Relaxed surfaces of Ta8C7 (Fm-3m)

Miller indices refer to the conventional cell with roughly a = 8.9 Å. A slab's termination, or an adsorbate's site, needn't be the most stable one. Unless it was free, the lattice is the bulk crystal's, which may come from another functional.

A (100) slab (21 C and 24 Ta atoms), relaxed in r2SCAN with the first 15 atoms held:
45
Lattice="6.2794 0 0 0 6.2794 0 0 0 26.0134" pbc="T T F"
C 0 0 11.89
C 3.14 0 11.89
Ta 1.561 1.561 11.89
Ta 4.719 1.561 11.89
C 0 3.14 11.89
Ta 1.561 4.719 11.89
Ta 4.719 4.719 11.89
Ta 0 0 14.097
Ta 3.14 0 14.11
C 1.57 1.57 14.11
C 4.71 1.57 14.11
Ta 0 3.14 14.11
Ta 3.14 3.14 14.123
C 1.57 4.71 14.11
C 4.71 4.71 14.11
C 3.14 0 7.288
C 0 3.14 7.288
C 3.14 3.14 7.484
Ta 1.617 1.617 7.583
Ta 4.662 1.617 7.583
Ta 1.617 4.662 7.583
Ta 4.662 4.662 7.583
Ta 0 0 9.66
Ta 3.14 0 9.729
C 1.575 1.575 9.653
C 4.704 1.575 9.653
Ta 0 3.14 9.729
Ta 3.14 3.14 9.721
C 1.575 4.704 9.653
C 4.704 4.704 9.653
C 3.14 0 16.328
Ta 1.552 1.552 16.309
Ta 4.728 1.552 16.309
C 0 3.14 16.328
C 3.14 3.14 16.31
Ta 1.552 4.728 16.309
Ta 4.728 4.728 16.309
Ta 0 0 18.398
Ta 3.14 0 18.416
Ta 0 3.14 18.416
Ta 3.14 3.14 18.428
C 1.575 1.575 18.629
C 4.705 1.575 18.629
C 1.575 4.705 18.629
C 4.705 4.705 18.629

A (511) slab (42 C and 48 Ta atoms), relaxed in r2SCAN with the first 42 atoms held:
90
Lattice="6.2794 0 0 -3.1397 16.3143 0 0 0 26.8632" pbc="T T F"
Ta 1.579 7.562 11.298
Ta 4.7 7.562 11.298
Ta 0 15.71 11.295
Ta 3.14 15.707 11.308
C 1.57 0.906 11.723
C 4.71 0.906 11.723
C 0 9.064 11.723
C 3.14 9.064 11.723
Ta 0 2.417 12.15
Ta 3.14 2.42 12.137
Ta -1.579 10.565 12.147
Ta 1.579 10.565 12.147
C 1.57 3.928 12.577
C 4.71 3.928 12.577
C 3.14 12.085 12.577
Ta 0 5.435 13.017
Ta 3.14 5.438 13.004
Ta -1.579 13.604 13.007
Ta 1.579 13.604 13.007
C 1.57 6.949 13.432
C 4.71 6.949 13.432
C 0 15.106 13.432
C 3.14 15.106 13.432
Ta 3.14 8.463 13.846
Ta 1.561 0.293 13.856
Ta 4.719 0.293 13.856
Ta 0 8.459 13.859
C 0 1.813 14.286
C -1.57 9.97 14.286
C 1.57 9.97 14.286
Ta 1.561 3.332 14.716
Ta 4.719 3.332 14.716
Ta 0 11.477 14.726
Ta 3.14 11.48 14.713
C 0 4.834 15.141
C 3.14 4.834 15.141
C -1.57 12.991 15.141
C 1.57 12.991 15.141
Ta 1.561 6.336 15.565
Ta 4.719 6.336 15.565
Ta 0 14.502 15.568
Ta 3.14 14.505 15.555
C 4.706 2.382 7.587
Ta 3.204 3.727 8.045
Ta -0.056 3.756 8.056
C 1.569 5.219 8.157
C 4.706 5.215 8.28
Ta 0.025 6.69 8.87
Ta 3.119 6.671 8.861
C -1.57 8.214 9.082
C 1.572 8.23 9.06
Ta 4.726 1.62 9.54
Ta 1.568 1.61 9.746
Ta -0.001 9.651 9.714
Ta 3.139 9.662 9.68
C -1.576 11.217 9.928
C 1.574 11.216 9.936
C -0.004 3.02 10.03
C 3.155 3.058 10.063
Ta 4.715 4.547 10.491
Ta 1.572 4.574 10.494
Ta 0.002 12.666 10.566
Ta 3.145 12.66 10.565
C -1.568 14.223 10.771
C 1.573 14.228 10.769
C 3.148 6.07 10.87
C -1.562 16.003 16.002
C 1.565 16 16.006
C -0.032 7.873 16.097
Ta 0.003 1.19 16.342
Ta -1.536 9.454 16.306
Ta 1.513 9.455 16.304
Ta 3.148 1.206 16.365
C 4.71 2.711 16.848
C -0.006 10.88 16.84
C 1.589 2.729 16.851
C 3.134 10.84 16.993
Ta -1.525 12.373 17.141
Ta 1.52 12.372 17.142
Ta 0.088 4.242 17.213
Ta 3.063 4.274 17.396
C 1.528 5.588 17.589
C 0.001 13.831 17.847
Ta -1.52 15.444 18.006
Ta 1.53 15.449 18.006
C 3.151 0.552 18.487
C 0.01 0.449 18.707
Ta 1.63 2.03 18.825
Ta 4.684 2.07 18.796
C 3.148 3.313 19.328

A (511) slab (42 C and 48 Ta atoms), relaxed in r2SCAN with the first 37 atoms held:
90
Lattice="6.2794 0 0 -3.1397 16.3143 0 0 0 24.7269" pbc="T T F"
C 0 4.23 10.441
C -1.57 12.387 10.441
C 1.57 12.387 10.441
Ta 1.561 5.749 10.871
Ta 4.719 5.749 10.871
Ta 0 13.894 10.881
Ta 3.14 13.897 10.868
C 0 7.251 11.295
C 3.14 7.251 11.295
C -1.57 15.408 11.295
C 1.57 15.408 11.295
Ta 0 0.608 11.71
Ta 3.14 0.604 11.723
Ta -1.561 8.753 11.72
Ta 1.561 8.753 11.72
C 1.57 2.115 12.15
C 4.71 2.115 12.15
C 0 10.272 12.15
Ta 0 3.625 12.577
Ta 3.14 3.622 12.59
Ta -1.561 11.791 12.58
Ta 1.561 11.791 12.58
C 1.57 5.136 13.004
C 4.71 5.136 13.004
C 0 13.293 13.004
C 3.14 13.293 13.004
Ta 3.14 6.647 13.432
Ta 0 6.65 13.419
Ta -1.561 14.795 13.429
Ta 1.561 14.795 13.429
C 3.14 0 13.859
C -1.57 8.157 13.859
C 1.57 8.157 13.859
Ta 1.579 1.519 14.289
Ta 4.7 1.519 14.289
Ta 0 9.668 14.286
Ta 3.14 9.664 14.299
Ta 3.14 1.948 7.684
Ta 0 1.956 7.655
Ta -1.539 10.066 7.656
Ta 1.539 10.066 7.656
C 1.565 3.338 7.781
C 4.714 3.338 7.781
C 0 11.566 7.776
C 3.14 11.489 7.893
Ta 0 4.827 8.444
Ta -1.625 12.927 8.436
Ta 1.625 12.927 8.436
Ta 3.14 4.817 8.452
C 3.14 14.529 8.549
C 1.568 6.362 8.603
C 4.711 6.362 8.603
Ta 0 7.762 9.126
Ta 3.14 7.722 9.198
Ta -1.636 15.991 9.221
Ta 1.636 15.991 9.221
C 0 1.202 9.65
C 3.14 1.151 9.572
C -1.567 9.356 9.562
C 1.567 9.356 9.562
Ta 3.14 10.856 10.041
Ta 1.569 2.712 10.059
Ta 4.71 2.712 10.059
Ta 0 10.883 10.102
C 3.14 3.035 14.729
C 0 3.048 14.75
C -1.572 11.189 14.751
C 1.572 11.189 14.751
Ta 0 12.776 15.145
Ta 1.641 4.52 15.281
Ta 4.638 4.52 15.281
Ta 3.14 12.769 15.32
C 3.14 6.091 15.648
C -1.551 14.212 15.643
C 1.551 14.212 15.643
Ta 3.14 15.785 15.818
Ta 1.614 7.629 15.88
Ta 4.666 7.629 15.88
Ta 0 15.756 15.876
C 3.14 9.035 16.395
C 1.571 0.829 16.477
C 4.708 0.829 16.477
C 0 8.949 16.579
Ta -1.614 10.537 16.712
Ta 1.614 10.537 16.712
Ta 3.14 2.42 16.778
Ta 0 2.457 16.752
C 1.572 3.739 17.156
C 4.708 3.739 17.156
C 3.14 11.793 17.242
